Relaxed point defects in ZrPtAu (Pnma)

Each is one defect in a periodic cell, named by the atoms that it adds and removes. Nearby atoms may have rearranged, and its site needn't be the most stable one. Unless it was free, the lattice is the bulk crystal's, which may come from another functional.

One interstitial O atom (Au8OPt8Zr8), relaxed in r2SCAN with the lattice free:
25
Lattice="0 -7.0803 0 -7.1508 -7.0804 0.0064 0.0078 10.6205 -8.7521" pbc="T T T"
Au -0.905 2.577 -8.089
Au -0.905 6.262 -8.089
Pt -4.463 -0.945 -7.959
Pt -4.463 2.704 -7.959
Zr -2.774 0.88 -6.684
Zr -2.647 4.42 -6.656
Zr -6.168 0.88 -6.562
Zr -6.286 -2.661 -6.519
O -0.912 4.42 -5.539
Pt -0.9 -0.507 -5.185
Pt -0.9 2.266 -5.185
Au -4.489 -4.405 -5.099
Au -4.489 -0.916 -5.099
Au -2.806 -2.661 -3.604
Au -2.794 0.88 -3.629
Pt -6.2 -6.201 -3.466
Pt -6.067 -2.661 -3.457
Zr -0.88 -4.44 -2.246
Zr -0.88 -0.881 -2.246
Zr -4.461 -7.95 -2.092
Zr -4.461 -4.452 -2.092
Pt -2.6 -6.201 -0.814
Pt -2.712 -2.661 -0.807
Au -6.235 -9.741 -0.673
Au -6.293 -6.201 -0.659
